Relaxed structures from a DFT study of N on O's site next to N on O's site in HfO2 (P21/c); on the O site with 4 Hf at a mean 2.20 Å and the O site with 4 Hf at a mean 2.20 Å

They can include metastable forms, forms that only their symmetry keeps from distorting, and reference structures, such as a clean host or a free molecule. Many lattices were held, and may come from another functional. Learned potentials proposed many of the starting structures, and made any amorphous part.

A supercell with the defect (48 Hf, 2 N and 94 O atoms, charge -1, net moment 1 μB), relaxed in HSE06:
144
Lattice="-4.2489 10.3633 -5.2169 4.2489 10.3633 5.2169 11.0918 -5.1816 -5.2374" pbc="T T T"
Hf 7.743 5.405 -8.909
O 6.162 6.52 -7.898
O 6.637 3.852 -7.687
O 6.66 9.022 -7.729
O 8.478 0.864 -7.037
O 3.353 6.049 -7.022
O 8.497 6.059 -6.989
O 8.475 11.231 -7.047
Hf 5.084 10.138 -6.766
Hf 5.082 4.968 -6.74
Hf 7.302 2.373 -6.317
Hf 2.19 7.556 -6.305
Hf 7.309 7.558 -6.3
O 9.024 -1.738 -6.041
O 3.905 3.463 -6.02
O 9.024 3.453 -6.036
O -1.171 8.628 -6.04
O 3.913 8.633 -6.032
O 9.027 8.651 -6.03
N 10.827 -3.987 -5.358
O 10.847 1.247 -5.352
O 10.853 11.631 -5.352
O 5.738 1.258 -5.345
O 0.628 6.434 -5.332
O 5.735 6.436 -5.318
O 10.857 6.443 -5.344
O 0.633 11.616 -5.338
O 5.726 11.618 -5.347
O 6.213 3.925 -5.099
O 1.116 9.109 -5.108
O 6.218 9.11 -5.12
O 8.043 1.722 -4.423
O 2.93 6.904 -4.412
O 8.037 6.919 -4.404
O -2.136 12.07 -4.408
O 2.93 12.091 -4.418
O 8.042 12.084 -4.443
Hf 9.763 2.804 -4.153
Hf 9.774 13.218 -4.16
Hf 9.78 -2.428 -4.148
Hf 4.65 2.804 -4.141
Hf -0.461 7.993 -4.137
Hf 4.652 7.988 -4.142
Hf 9.766 7.995 -4.148
Hf -0.461 13.174 -4.137
Hf 4.649 13.172 -4.147
Hf 6.885 0.207 -3.705
Hf 11.983 0.204 -3.715
Hf 1.756 5.391 -3.692
Hf 6.869 5.399 -3.696
Hf 11.984 5.4 -3.718
Hf 1.759 10.58 -3.696
Hf 6.879 10.59 -3.716
Hf 11.989 10.596 -3.717
Hf 6.867 15.761 -3.699
O 8.596 -0.872 -3.428
O 3.476 4.307 -3.414
O 8.586 4.313 -3.431
O -1.609 9.495 -3.392
O 3.485 9.504 -3.431
O 8.596 9.504 -3.429
O 3.478 14.683 -3.425
O 8.572 14.677 -3.403
O 5.314 1.333 -2.734
O 10.416 1.328 -2.744
O 0.191 6.515 -2.724
O 5.302 6.518 -2.722
O 10.399 6.518 -2.74
O 0.204 11.701 -2.717
O 5.309 11.699 -2.74
O 10.426 11.707 -2.742
O 5.299 16.883 -2.73
O 5.792 -1.338 -2.508
O 0.666 3.838 -2.496
O 5.782 3.846 -2.498
O 10.887 3.844 -2.521
O 0.692 9.026 -2.498
O 5.79 9.027 -2.516
O 10.9 9.03 -2.514
O 0.675 14.217 -2.494
O 5.777 14.212 -2.505
O 2.52 0.868 -1.835
O 7.613 0.862 -1.813
O 2.495 6.041 -1.809
O 7.607 6.041 -1.807
O 12.7 6.05 -1.846
O 2.505 11.232 -1.807
O 7.615 11.238 -1.824
O 2.495 16.417 -1.81
Hf 4.224 -0.216 -1.539
Hf -0.897 4.949 -1.521
Hf 4.212 4.955 -1.522
Hf 9.332 4.965 -1.542
Hf -0.892 10.145 -1.52
Hf 4.222 10.146 -1.543
Hf 9.335 10.154 -1.546
Hf -0.892 15.341 -1.523
Hf 4.206 15.338 -1.533
Hf 1.318 2.327 -1.078
Hf 6.442 2.373 -1.092
Hf 11.552 2.371 -1.101
Hf 1.325 7.55 -1.09
Hf 6.44 7.557 -1.096
Hf 11.553 7.552 -1.101
Hf 1.329 12.741 -1.085
Hf 6.442 12.742 -1.097
Hf 1.311 17.973 -1.089
O 3.05 3.461 -0.795
O 8.161 3.454 -0.82
O 13.227 3.474 -0.83
O 3.054 8.626 -0.834
O 8.161 8.641 -0.826
O 3.048 13.823 -0.815
O 4.873 6.436 -0.118
O 9.976 6.436 -0.13
O 4.878 11.62 -0.139
O 0.238 3.914 0.114
O 5.365 3.927 0.109
O 10.458 3.929 0.1
O 0.235 9.102 0.106
O 5.356 9.109 0.08
O 10.463 9.111 0.094
O 0.244 14.298 0.114
O 5.354 14.288 0.107
N 0.264 19.533 0.118
O 2.065 6.893 0.792
O 7.178 6.912 0.793
O 12.262 6.917 0.802
O 2.068 12.092 0.798
O 7.186 12.082 0.782
O 2.068 17.282 0.803
Hf 3.783 7.987 1.062
Hf 8.901 7.989 1.067
Hf 3.789 13.171 1.079
Hf 6.007 5.407 1.528
Hf 6.01 10.576 1.501
O 2.616 4.314 1.809
O 2.595 9.486 1.751
O 7.738 9.496 1.784
O 2.614 14.681 1.799
O 4.455 11.693 2.449
O 4.431 6.523 2.491
O 4.93 9.025 2.66
Hf 3.349 10.139 3.671
